Relaxed structures from a DFT study of a Ga dangling bond (backed by three N) near the interface of Si3N4 on the polar faces of GaN

They can include metastable forms and reference structures, such as a clean host or a free molecule. Learned potentials proposed many of the starting structures, and made any amorphous part.

A reaction's end (Ga75H22N146Si50, charge +1), relaxed in r2SCAN:
293
Lattice="11.4786 0 0 -0.4415 11.4701 0 -0.2932 -0.2245 23.9293" pbc="T T T"
H 7.247 10.305 0.026
N 10.159 1.232 0.45
N 0.032 6.629 0.547
N 9.183 4.403 0.691
N 1.685 0.434 0.848
N 6.993 1.967 0.802
N 3.838 2.714 0.843
N 0.761 3.565 0.842
N 6.129 4.981 0.765
N 2.166 8.858 0.832
N 10.538 9.636 0.786
N 4.302 11.093 0.785
N 3.056 5.776 0.869
N 8.303 7.355 0.928
N 5.264 8.079 0.893
N 7.418 10.405 1.015
Ga 8.738 2.499 1.252
Ga 10.133 7.84 1.345
Ga 9.232 10.973 1.318
Ga 6.528 0.274 1.447
Ga 0.402 1.68 1.362
Ga 5.691 3.173 1.407
Ga 10.95 4.875 1.421
Ga 4.752 6.263 1.411
Ga 1.783 7.03 1.363
Ga 0.841 10.183 1.386
Ga 3.372 0.902 1.457
Ga 2.582 4.086 1.465
Ga 7.844 5.561 1.458
Ga 3.917 9.338 1.49
Ga 6.997 8.615 1.557
N 0.355 1.742 3.344
N 8.796 2.504 3.275
N 10.967 4.833 3.344
N 10.105 7.848 3.31
N 9.22 10.939 3.302
N 6.533 0.198 3.402
N 3.473 0.948 3.41
N 5.654 3.262 3.37
N 2.569 4.003 3.412
N 7.874 5.55 3.381
N 4.815 6.318 3.384
N 1.693 7.091 3.351
N 3.91 9.364 3.411
N 0.815 10.124 3.365
N 7.002 8.613 3.463
Ga 1.681 0.451 3.985
Ga 10.091 1.238 3.991
Ga 7.011 1.997 3.954
Ga 3.902 2.736 4.023
Ga 0.802 3.51 3.997
Ga 9.209 4.269 3.977
Ga 6.102 5.031 4.016
Ga 3.025 5.81 3.975
Ga -0.052 6.605 4.01
Ga 8.351 7.336 4.012
Ga 2.123 8.862 4.016
Ga 10.53 9.646 3.97
Ga 7.455 10.428 4.001
Ga 5.229 8.084 4.053
Ga 4.345 11.156 4.051
N 7.007 1.988 5.931
N 9.213 4.277 5.934
N 3.024 5.808 5.945
N 10.528 9.647 5.935
N 1.687 0.459 5.971
N 10.094 1.224 5.967
N 3.905 2.744 5.978
N 0.809 3.511 5.964
N 6.115 5.034 5.962
N -0.065 6.586 5.961
N 8.343 7.345 5.957
N 5.227 8.097 5.991
N 2.132 8.875 5.968
N 7.454 10.414 5.958
N 4.345 11.159 5.999
Ga 6.561 0.209 6.593
Ga 3.454 0.966 6.609
Ga 0.38 1.732 6.618
Ga 8.759 2.497 6.576
Ga 5.675 3.246 6.586
Ga 2.584 4.028 6.585
Ga 10.975 4.796 6.577
Ga 7.882 5.556 6.558
Ga 4.786 6.302 6.594
Ga 1.714 7.086 6.587
Ga 10.102 7.878 6.595
Ga 7.004 8.625 6.571
Ga 3.896 9.371 6.607
Ga 0.809 10.145 6.607
Ga 9.214 10.906 6.599
N 8.754 2.502 8.538
N 5.668 3.239 8.543
N 10.987 4.802 8.537
N 7.88 5.567 8.5
N 4.792 6.291 8.545
N 1.72 7.088 8.534
N 10.108 7.907 8.55
N 6.997 8.627 8.519
N 6.551 0.196 8.561
N 3.458 0.968 8.573
N 0.389 1.73 8.636
N 2.589 4.025 8.552
N 3.894 9.358 8.551
N 0.817 10.138 8.588
N 9.212 10.903 8.57
Ga 9.201 4.306 9.124
Ga -0.052 6.612 9.134
Ga 8.334 7.355 9.118
Ga 5.236 8.083 9.137
Ga 1.736 0.416 9.235
Ga 10.055 1.219 9.158
Ga 6.987 1.98 9.185
Ga 3.903 2.753 9.212
Ga 0.842 3.555 9.187
Ga 6.13 5.02 9.154
Ga 3.022 5.808 9.195
Ga 2.141 8.853 9.22
Ga 7.439 10.392 9.184
Ga 4.328 11.137 9.173
Ga 10.546 9.675 9.279
N 8.347 7.376 11.035
N 10.057 1.234 11.145
N 9.2 4.339 11.051
N 6.143 4.985 11.109
N 3.008 5.804 11.143
N -0.055 6.638 11.056
N 5.246 8.049 11.075
N 4.277 11.095 11.113
N 6.998 1.961 11.158
N 3.898 2.755 11.17
N 0.837 3.552 11.241
N 2.148 8.834 11.18
N 7.428 10.395 11.158
N 1.725 0.416 11.271
N 10.557 9.743 11.321
Ga 0.38 1.727 11.459
Ga 6.476 0.157 11.719
Ga 8.762 2.576 11.703
Ga 10.947 4.887 11.657
Ga 7.869 5.626 11.719
Ga 4.802 6.255 11.707
Ga 10.09 7.893 11.734
Ga 6.998 8.582 11.704
Ga 5.672 3.22 11.777
Ga 1.68 7.049 11.82
Ga 3.936 9.282 11.755
Ga 3.509 0.966 11.871
Ga 2.632 4.062 11.93
Ga 9.119 10.972 11.878
Ga 0.924 10.074 12.025
H 3.701 1.103 13.447
H 11.254 1.271 13.38
N 6.106 0.009 13.552
N 8.997 2.935 13.552
N 10.8 5.204 13.587
N 8.088 5.767 13.633
N 5.017 6.102 13.602
N 9.998 7.82 13.631
N 6.987 8.278 13.593
H 0.471 1.112 13.654
N 1.405 7.124 13.741
N 4.06 8.681 13.745
N 2.957 4.277 13.8
N 9.034 -0.016 13.939
N 5.582 3.13 13.87
H -0.003 4.542 14.002
N 1.56 9.808 13.966
H 6.552 3.386 14.093
Si 9.163 4.57 14.085
H 4.263 9.617 14.133
Si 8.402 7.415 14.155
Si 5.498 7.609 14.199
Si -0.215 6.841 14.272
Si 4.563 4.651 14.362
H 0.461 2.655 14.494
Si 2.388 8.329 14.488
H 9.318 10.946 14.499
Si 5.616 1.333 14.596
Si 6.961 11.165 14.621
Si 8.84 1.711 14.727
N 0.556 3.413 15.151
N 7.268 1.371 15.289
Si 2.185 3.915 15.273
Si 0.895 10.578 15.272
N 1.511 0.801 15.48
N 9.203 4.314 15.75
N 10.671 10.632 15.697
N 3.365 2.734 15.844
N 4.659 0.455 15.903
N 10.115 1.83 15.907
N 5.695 7.644 15.908
N 8.47 7.853 15.86
N 6.591 10.168 15.928
N -0.386 6.786 16.018
N 4.708 4.826 16.09
Si 10.616 3.458 16.186
N 2.804 8.04 16.174
Si -0.108 0.787 16.317
Si 3.021 1.171 16.273
H 9.028 5.097 16.367
N 1.955 5.258 16.397
Si 7.04 8.581 16.449
Si 9.804 7.576 16.907
Si 4.378 7.92 16.906
N 1.298 10.034 16.908
Si 5.275 10.858 16.928
Si 4.537 3.334 16.986
H 6.433 2.066 17.081
Si 3.448 5.389 17.21
Si 0.504 5.752 17.161
Si -0.358 10.182 17.32
N 4.251 9.571 17.532
N 11.081 4.204 17.619
Si 2.517 9.161 17.616
N 5.693 2.354 17.724
H 6.815 6.034 17.84
N 2.581 1.346 17.915
N -0.14 0.303 18.021
N 10.305 8.902 17.952
N 9.399 6.422 18.093
N 4.066 6.693 18.106
N 6.853 0.114 18.177
N 3.49 3.993 18.196
N 7.087 8.761 18.158
H 2.077 0.59 18.354
N 0.607 6.742 18.594
H 8.722 2.134 18.709
Si 7.927 5.979 18.802
Si 2.67 2.72 18.937
Si 7.371 10.354 18.889
N 9.65 2.196 19.12
Si 10.064 3.878 19.061
Si 5.906 1.266 19.16
N 8.358 4.414 19.342
N 2.108 8.843 19.343
Si 10.361 0.675 19.438
Si 10.569 6.503 19.381
N 8.979 10.663 19.51
Si 6.504 8.116 19.727
Si 10.108 9.286 19.659
Si 4.28 6.268 19.834
N 4.975 -0.081 19.955
N 1.302 3.017 19.97
Si 1.608 7.26 19.951
N 3.825 2.282 20.106
N 10.933 4.968 20.081
N 5.429 4.89 20.167
N 2.568 5.851 20.276
N 7.499 6.85 20.252
N 9.899 7.759 20.326
N 4.895 7.915 20.279
N 6.641 9.745 20.324
N 6.404 2.462 20.374
Si 7.117 4.027 20.444
N 2.142 0.312 20.507
Si 1.129 4.644 20.62
N -0.028 9.88 20.607
Si 1.718 10.056 20.593
Si 3.776 0.728 20.8
Si 4.896 3.356 20.757
Si 4.781 9.726 20.812
N 10.99 0.926 21.145
Si 1.131 1.589 21.061
H -0.387 10.693 21.125
Si 8.694 7.362 21.479
H 0.166 8.225 21.527
N 0.706 7.36 21.567
N 3.136 9.87 21.684
Si 7.26 10.087 21.925
N 8.364 0.279 22.152
N 7.362 4.296 22.18
N 0.776 4.823 22.328
N 8.206 8.738 22.327
N 4.513 3.63 22.413
N 9.548 6.018 22.368
N 5.53 10.14 22.412
H 7.561 0.82 22.496
N 4.077 0.934 22.475
Si 9.802 1.253 22.509
N 1.675 2.293 22.543
N 10.12 3.028 22.525
H 5.491 6.116 22.563
Si -0.162 6.231 22.654
Si 8.968 4.39 22.843
Si 5.784 4.719 22.944
Si 0.38 3.346 23.048
Si 4.051 10.823 22.965
Si 3.427 2.4 23.051
H 1.931 8.633 23.739
H 10.174 9.398 23.694
H 7.954 7.286 23.846
H 5.01 7.91 23.802

A reaction's end (Ga75H22N146Si50, charge +1), relaxed in HSE06:
293
Lattice="11.4786 0 0 -0.4415 11.4701 0 -0.2932 -0.2245 23.9293" pbc="T T T"
H 7.24 10.305 0.026
N 10.161 1.23 0.448
N 0.03 6.63 0.538
N 9.184 4.405 0.686
N 6.993 1.966 0.816
N 3.838 2.714 0.839
N 0.761 3.566 0.833
N 6.129 4.981 0.764
N 2.166 8.86 0.84
N 10.538 9.637 0.793
N 4.304 11.089 0.781
N 1.685 0.434 0.86
N 3.054 5.778 0.882
N 8.305 7.358 0.929
N 5.264 8.08 0.902
N 7.417 10.404 1.013
Ga 8.736 2.501 1.258
Ga 9.231 10.971 1.325
Ga 0.404 1.682 1.365
Ga 5.69 3.173 1.413
Ga 10.952 4.875 1.417
Ga 4.751 6.263 1.419
Ga 1.781 7.032 1.369
Ga 10.134 7.842 1.353
Ga 0.84 10.184 1.398
Ga 6.53 0.272 1.455
Ga 3.374 0.902 1.459
Ga 2.582 4.085 1.468
Ga 7.844 5.563 1.458
Ga 3.916 9.338 1.499
Ga 6.999 8.615 1.564
N 0.354 1.745 3.341
N 8.797 2.508 3.274
N 10.967 4.835 3.338
N 10.106 7.849 3.315
N 9.219 10.941 3.304
N 6.532 0.198 3.408
N 3.474 0.95 3.409
N 5.652 3.264 3.373
N 2.568 4.003 3.411
N 7.875 5.552 3.379
N 4.815 6.319 3.389
N 1.69 7.093 3.355
N 3.908 9.367 3.417
N 0.814 10.126 3.37
N 7.002 8.615 3.468
Ga 1.681 0.455 3.987
Ga 10.091 1.24 3.994
Ga 7.011 1.999 3.957
Ga 3.9 2.737 4.029
Ga 0.801 3.513 3.999
Ga 9.211 4.271 3.981
Ga 6.102 5.033 4.02
Ga 3.023 5.809 3.98
Ga -0.053 6.604 4.016
Ga 8.351 7.337 4.016
Ga 2.121 8.864 4.024
Ga 10.53 9.649 3.979
Ga 7.455 10.429 4.009
Ga 5.228 8.086 4.058
Ga 4.342 11.16 4.059
N 7.007 1.991 5.932
N 9.215 4.279 5.935
N 3.021 5.809 5.948
N 10.529 9.651 5.941
N 1.687 0.462 5.965
N 10.093 1.228 5.961
N 3.901 2.746 5.982
N 0.808 3.514 5.958
N 6.115 5.037 5.963
N -0.067 6.586 5.965
N 8.343 7.347 5.958
N 5.226 8.099 5.994
N 2.129 8.879 5.975
N 7.454 10.417 5.962
N 4.34 11.163 6.004
Ga 6.558 0.212 6.592
Ga 3.444 0.97 6.62
Ga 0.381 1.736 6.621
Ga 8.762 2.497 6.581
Ga 5.672 3.248 6.587
Ga 2.577 4.029 6.595
Ga 10.979 4.793 6.587
Ga 7.883 5.558 6.559
Ga 4.783 6.303 6.595
Ga 1.712 7.089 6.591
Ga 10.102 7.88 6.597
Ga 7.003 8.626 6.572
Ga 3.894 9.373 6.61
Ga 0.809 10.156 6.619
Ga 9.215 10.914 6.606
N 8.758 2.502 8.54
N 5.666 3.242 8.543
N 10.992 4.797 8.545
N 7.88 5.571 8.499
N 4.788 6.294 8.546
N 1.717 7.094 8.537
N 6.997 8.629 8.519
N 6.545 0.197 8.558
N 3.444 0.972 8.584
N 0.392 1.734 8.605
N 2.579 4.026 8.56
N 10.108 7.908 8.551
N 3.892 9.36 8.554
N 0.818 10.157 8.6
N 9.214 10.913 8.572
Ga 9.203 4.309 9.116
Ga 6.128 5.023 9.148
Ga -0.053 6.609 9.132
Ga 8.334 7.359 9.117
Ga 5.235 8.086 9.136
Ga 10.086 1.232 9.18
Ga 6.988 1.981 9.175
Ga 3.898 2.758 9.208
Ga 0.836 3.525 9.231
Ga 3.015 5.808 9.194
Ga 2.135 8.863 9.218
Ga 7.44 10.398 9.173
Ga 4.318 11.144 9.167
Ga 1.708 0.449 9.283
Ga 10.547 9.681 9.273
N 9.197 4.347 11.046
N 8.345 7.381 11.038
N 10.066 1.247 11.133
N 6.988 1.959 11.148
N 6.144 4.989 11.102
N 3.009 5.813 11.144
N -0.059 6.644 11.057
N 5.248 8.053 11.077
N 7.427 10.393 11.146
N 4.274 11.095 11.112
N 3.898 2.764 11.175
N 0.833 3.542 11.241
N 2.145 8.839 11.181
N 1.721 0.442 11.301
N 10.557 9.746 11.316
Ga 10.957 4.88 11.632
Ga 6.478 0.152 11.702
Ga 8.764 2.57 11.655
Ga 7.869 5.629 11.709
Ga 4.803 6.257 11.701
Ga 10.09 7.901 11.729
Ga 6.998 8.588 11.702
Ga 3.931 9.279 11.747
Ga 3.511 0.975 11.836
Ga 0.348 1.732 11.818
Ga 5.673 3.227 11.768
Ga 1.675 7.057 11.813
Ga 9.124 10.994 11.825
Ga 2.614 4.069 11.918
Ga 0.928 10.101 12.008
H 0.166 1.595 13.393
N 6.081 -0.033 13.532
H 3.897 1.174 13.475
N 8.912 2.953 13.522
N 10.783 5.198 13.576
N 8.081 5.777 13.637
N 5.04 6.099 13.596
N 9.993 7.819 13.631
N 6.986 8.291 13.599
N 1.396 7.122 13.741
N 4.056 8.665 13.745
N 2.983 4.287 13.794
N 8.975 0.001 13.924
N 5.58 3.129 13.851
H 0 4.559 13.971
N 1.574 9.803 13.964
H 6.55 3.35 14.09
Si 9.145 4.572 14.063
H 4.257 9.601 14.126
Si 8.399 7.42 14.151
Si 5.499 7.608 14.194
Si 4.589 4.647 14.347
Si -0.224 6.838 14.26
H 0.584 2.762 14.382
Si 5.491 1.297 14.52
Si 2.388 8.322 14.486
H 9.281 10.997 14.474
Si 8.696 1.703 14.627
Si 6.911 11.143 14.615
H 10.768 1.817 14.701
N 0.622 3.451 15.135
N 7.192 1.353 15.268
Si 2.243 3.95 15.279
Si 0.913 10.573 15.262
N 1.537 0.793 15.502
N 10.255 1.834 15.621
N 9.216 4.275 15.733
N 10.686 10.64 15.685
N 3.383 2.729 15.842
N 4.633 0.428 15.899
N 5.691 7.639 15.905
N 8.466 7.845 15.861
N 6.577 10.161 15.937
N -0.389 6.77 16.011
Si 10.686 3.526 16.126
N 4.718 4.816 16.085
N 2.805 8.04 16.178
Si -0.023 0.761 16.326
Si 3.034 1.17 16.287
H 9.024 5.047 16.36
N 1.986 5.275 16.415
Si 7.034 8.573 16.446
Si 9.8 7.558 16.899
Si 4.381 7.924 16.906
N 1.287 10.021 16.911
Si 5.264 10.855 16.929
Si 4.549 3.325 16.979
H 6.408 2.014 17.059
Si 3.48 5.389 17.219
Si 0.527 5.77 17.156
Si -0.369 10.165 17.304
N 4.244 9.567 17.537
N -0.375 4.195 17.599
Si 2.515 9.152 17.61
N 5.687 2.326 17.711
H 6.823 6.032 17.84
N 2.58 1.358 17.921
N 10.287 8.896 17.94
N -0.17 0.314 17.996
N 9.41 6.402 18.088
N 4.088 6.695 18.11
N 6.835 0.108 18.175
N 3.517 3.991 18.199
N 7.082 8.756 18.157
H 2.121 0.591 18.384
N 0.609 6.752 18.586
Si 7.935 5.979 18.803
Si 2.692 2.724 18.943
Si 7.358 10.351 18.879
N 9.654 2.203 19.047
Si 10.067 3.887 19.031
H 8.642 2.18 19.057
Si 5.888 1.269 19.157
N 2.114 8.838 19.339
Si 10.352 0.681 19.432
N 8.366 4.417 19.352
Si 10.575 6.504 19.378
N 8.974 10.669 19.491
Si 10.099 9.287 19.644
Si 6.503 8.115 19.726
Si 4.285 6.271 19.835
Si 1.609 7.259 19.946
N 4.978 -0.086 19.956
N 1.323 3.024 19.969
N 3.851 2.264 20.098
N 10.947 4.965 20.057
N 5.431 4.892 20.178
N 7.5 6.847 20.248
N 2.569 5.853 20.266
N 9.894 7.762 20.315
N 4.899 7.916 20.282
N 6.642 9.744 20.32
N 6.418 2.474 20.359
Si 7.11 4.053 20.448
N 2.14 0.313 20.497
Si 1.135 4.649 20.614
N -0.028 9.888 20.572
Si 1.721 10.055 20.579
Si 3.776 0.712 20.806
Si 4.908 3.348 20.761
Si 4.784 9.73 20.808
N 10.987 0.931 21.133
Si 1.133 1.595 21.053
H -0.386 10.699 21.091
N 0.695 7.354 21.544
Si 8.693 7.359 21.473
H 0.148 8.211 21.494
N 3.14 9.885 21.671
Si 7.263 10.083 21.92
N 8.372 0.273 22.148
N 7.361 4.302 22.18
N 0.773 4.822 22.317
N 8.203 8.733 22.317
N 4.517 3.62 22.411
N 9.549 6.014 22.355
N 5.531 10.141 22.403
H 7.57 0.813 22.488
N 4.072 0.931 22.477
Si 9.806 1.25 22.52
N 1.674 2.294 22.537
N 10.12 3.024 22.522
H 5.477 6.108 22.561
Si -0.166 6.226 22.648
Si 8.969 4.388 22.843
Si 5.781 4.715 22.945
Si 0.378 3.346 23.043
Si 4.055 10.823 22.964
Si 3.426 2.397 23.051
H 10.177 9.399 23.704
H 7.96 7.293 23.85
H 5.01 7.909 23.814
H 1.929 8.638 23.75

A reaction's end (Ga75H22N146Si50, charge +1), relaxed in HSE06:
293
Lattice="11.4786 0 0 -0.4415 11.4701 0 -0.2932 -0.2245 23.9293" pbc="T T T"
H 7.25 10.3 0.027
N 10.161 1.231 0.451
N 0.03 6.629 0.541
N 9.184 4.404 0.687
N 6.995 1.965 0.822
N 3.84 2.714 0.84
N 0.762 3.565 0.838
N 6.13 4.981 0.761
N 2.166 8.859 0.839
N 10.539 9.637 0.794
N 4.304 11.089 0.779
N 1.686 0.434 0.869
N 3.056 5.776 0.89
N 8.306 7.357 0.93
N 5.266 8.079 0.901
N 7.419 10.402 1.015
Ga 8.74 2.5 1.254
Ga 10.134 7.84 1.349
Ga 9.232 10.972 1.322
Ga 6.53 0.27 1.449
Ga 0.403 1.682 1.363
Ga 5.692 3.174 1.407
Ga 10.952 4.875 1.415
Ga 4.755 6.262 1.415
Ga 1.78 7.031 1.364
Ga 0.841 10.182 1.396
Ga 3.377 0.902 1.455
Ga 2.582 4.082 1.466
Ga 7.845 5.562 1.455
Ga 3.918 9.338 1.493
Ga 7 8.614 1.562
N 0.355 1.743 3.347
N 8.799 2.505 3.277
N 10.968 4.832 3.34
N 10.106 7.846 3.314
N 9.22 10.939 3.305
N 6.534 0.195 3.405
N 3.477 0.947 3.41
N 5.655 3.262 3.371
N 2.569 4 3.413
N 7.876 5.55 3.379
N 4.818 6.317 3.388
N 1.691 7.091 3.354
N 3.911 9.364 3.414
N 0.815 10.123 3.372
N 7.004 8.612 3.468
Ga 1.683 0.452 3.983
Ga 10.092 1.237 3.993
Ga 7.012 1.996 3.95
Ga 3.904 2.734 4.023
Ga 0.802 3.51 3.997
Ga 9.211 4.269 3.976
Ga 6.104 5.03 4.017
Ga 3.026 5.808 3.972
Ga -0.051 6.603 4.012
Ga 8.352 7.334 4.014
Ga 2.124 8.86 4.018
Ga 10.53 9.645 3.973
Ga 7.456 10.426 4.005
Ga 5.231 8.083 4.056
Ga 4.346 11.155 4.053
N 7.008 1.986 5.931
N 9.214 4.276 5.934
N 3.025 5.807 5.944
N 10.528 9.645 5.938
N 1.689 0.458 5.971
N 10.095 1.223 5.97
N 3.906 2.742 5.978
N 0.81 3.51 5.965
N 6.117 5.032 5.963
N -0.065 6.584 5.963
N 8.344 7.343 5.959
N 5.229 8.095 5.993
N 2.134 8.873 5.971
N 7.455 10.412 5.962
N 4.346 11.157 6.001
Ga 6.562 0.208 6.593
Ga 3.455 0.965 6.608
Ga 0.381 1.731 6.617
Ga 8.759 2.496 6.575
Ga 5.677 3.244 6.585
Ga 2.586 4.027 6.583
Ga 10.976 4.795 6.577
Ga 7.883 5.554 6.56
Ga 4.786 6.3 6.593
Ga 1.715 7.083 6.587
Ga 10.102 7.876 6.596
Ga 7.004 8.623 6.573
Ga 3.897 9.369 6.608
Ga 0.81 10.143 6.605
Ga 9.214 10.905 6.601
N 8.754 2.5 8.538
N 5.669 3.237 8.543
N 10.987 4.8 8.538
N 7.881 5.564 8.502
N 4.793 6.288 8.546
N 1.72 7.085 8.535
N 6.998 8.625 8.522
N 6.553 0.194 8.563
N 3.46 0.965 8.573
N 0.39 1.729 8.638
N 2.59 4.024 8.551
N 10.108 7.904 8.552
N 3.895 9.355 8.553
N 0.817 10.135 8.587
N 9.213 10.901 8.573
Ga 9.202 4.304 9.124
Ga -0.052 6.609 9.134
Ga 8.334 7.352 9.119
Ga 5.237 8.08 9.138
Ga 1.738 0.412 9.231
Ga 10.055 1.217 9.156
Ga 6.987 1.979 9.184
Ga 3.904 2.751 9.21
Ga 0.844 3.555 9.184
Ga 6.13 5.018 9.154
Ga 3.023 5.806 9.195
Ga 2.141 8.85 9.217
Ga 7.439 10.39 9.186
Ga 4.33 11.134 9.174
Ga 10.546 9.672 9.279
N 8.346 7.373 11.036
N 10.059 1.233 11.144
N 9.202 4.336 11.052
N 6.144 4.98 11.109
N 3.009 5.802 11.144
N -0.055 6.635 11.057
N 5.247 8.044 11.078
N 4.281 11.089 11.114
N 6.999 1.96 11.158
N 3.899 2.753 11.169
N 0.839 3.549 11.234
N 2.147 8.831 11.179
N 7.428 10.392 11.162
N 1.723 0.413 11.264
N 10.556 9.74 11.322
Ga 0.382 1.726 11.443
Ga 6.477 0.156 11.722
Ga 8.763 2.573 11.703
Ga 10.949 4.883 11.656
Ga 7.87 5.622 11.719
Ga 4.804 6.25 11.709
Ga 10.088 7.888 11.736
Ga 6.998 8.577 11.707
Ga 5.671 3.217 11.776
Ga 1.679 7.049 11.82
Ga 3.935 9.275 11.752
Ga 3.509 0.961 11.865
Ga 2.633 4.061 11.928
Ga 9.12 10.972 11.874
Ga 0.924 10.073 12.02
H 3.688 1.096 13.447
H 11.251 1.303 13.387
N 6.111 0.026 13.557
H 0.475 1.135 13.64
N 8.998 2.933 13.551
N 10.805 5.197 13.587
N 8.092 5.759 13.633
N 5.021 6.091 13.604
N 9.993 7.809 13.631
N 6.984 8.265 13.595
N 1.399 7.129 13.741
N 4.057 8.673 13.743
N 2.954 4.278 13.802
N 9.034 -0.008 13.945
N 5.579 3.125 13.877
H -0.004 4.536 14.007
N 1.558 9.809 13.966
H 6.545 3.386 14.099
Si 9.17 4.566 14.082
H 4.263 9.604 14.133
Si 8.399 7.404 14.156
Si 5.495 7.6 14.198
Si -0.219 6.836 14.271
Si 4.557 4.644 14.366
H 0.478 2.64 14.521
Si 2.385 8.33 14.488
H 9.315 10.957 14.506
Si 5.623 1.343 14.605
Si 6.962 11.178 14.627
Si 8.845 1.716 14.732
N 0.563 3.413 15.16
N 7.273 1.376 15.298
Si 2.189 3.923 15.28
Si 0.899 10.579 15.274
N 1.516 0.802 15.486
N 9.21 4.31 15.745
N 10.678 10.638 15.696
N 3.366 2.74 15.844
N 4.663 0.468 15.904
N 10.126 1.833 15.906
N 5.693 7.645 15.906
N 8.467 7.849 15.86
N 6.59 10.172 15.927
N -0.393 6.781 16.016
N 4.698 4.828 16.094
Si 10.622 3.46 16.185
N 2.804 8.042 16.174
Si -0.098 0.789 16.318
Si 3.025 1.178 16.274
H 9.034 5.091 16.363
N 1.95 5.261 16.405
Si 7.037 8.583 16.443
Si 9.802 7.574 16.905
Si 4.379 7.925 16.904
N 1.298 10.035 16.907
Si 5.276 10.864 16.926
Si 4.53 3.337 16.99
H 6.419 2.054 17.08
Si 3.443 5.394 17.213
Si 0.493 5.752 17.163
Si -0.357 10.185 17.318
N 4.248 9.575 17.522
N 11.075 4.212 17.619
Si 2.518 9.16 17.61
N 5.681 2.349 17.722
H 6.815 6.043 17.844
N 2.579 1.356 17.913
N 10.304 8.903 17.945
N -0.139 0.303 18.019
N 9.403 6.421 18.094
N 4.063 6.698 18.105
N 6.842 0.118 18.177
N 3.492 3.999 18.203
N 7.083 8.767 18.154
H 2.077 0.6 18.352
N 0.604 6.747 18.59
H 8.718 2.144 18.748
Si 7.931 5.984 18.803
Si 2.675 2.722 18.942
Si 7.365 10.359 18.883
N 9.66 2.204 19.118
Si 10.066 3.887 19.06
Si 5.892 1.274 19.16
N 8.36 4.42 19.346
N 2.112 8.842 19.335
Si 10.365 0.679 19.437
Si 10.57 6.509 19.382
N 8.977 10.669 19.5
Si 10.105 9.291 19.647
Si 6.504 8.12 19.722
Si 4.279 6.273 19.829
Si 1.604 7.261 19.942
N 4.978 -0.08 19.954
N 1.31 3.025 19.974
N 3.834 2.275 20.103
N 10.938 4.974 20.08
N 5.428 4.896 20.176
N 7.498 6.853 20.25
N 2.566 5.857 20.271
N 9.893 7.768 20.322
N 4.897 7.921 20.272
N 6.641 9.748 20.32
N 6.404 2.474 20.366
Si 7.112 4.042 20.443
N 2.141 0.316 20.499
Si 1.132 4.654 20.619
N -0.025 9.884 20.588
Si 1.72 10.059 20.579
Si 3.775 0.72 20.802
Si 4.899 3.355 20.756
Si 4.784 9.733 20.805
N 10.994 0.928 21.146
Si 1.134 1.595 21.058
H -0.382 10.692 21.111
N 0.695 7.356 21.548
Si 8.69 7.365 21.474
H 0.151 8.217 21.5
N 3.141 9.885 21.67
Si 7.263 10.086 21.919
N 8.373 0.273 22.156
N 7.363 4.298 22.178
N 0.776 4.824 22.326
N 8.198 8.735 22.325
N 4.515 3.625 22.411
N 9.545 6.019 22.363
N 5.532 10.143 22.403
H 7.569 0.819 22.48
N 4.074 0.933 22.475
Si 9.808 1.252 22.513
N 1.676 2.296 22.542
N 10.122 3.027 22.528
H 5.481 6.111 22.561
Si -0.168 6.228 22.644
Si 8.969 4.39 22.841
Si 5.783 4.715 22.939
Si 3.427 2.4 23.048
Si 0.379 3.347 23.045
Si 4.054 10.824 22.958
H 1.928 8.638 23.748
H 10.177 9.398 23.705
H 5.014 7.909 23.813
H 7.96 7.293 23.851
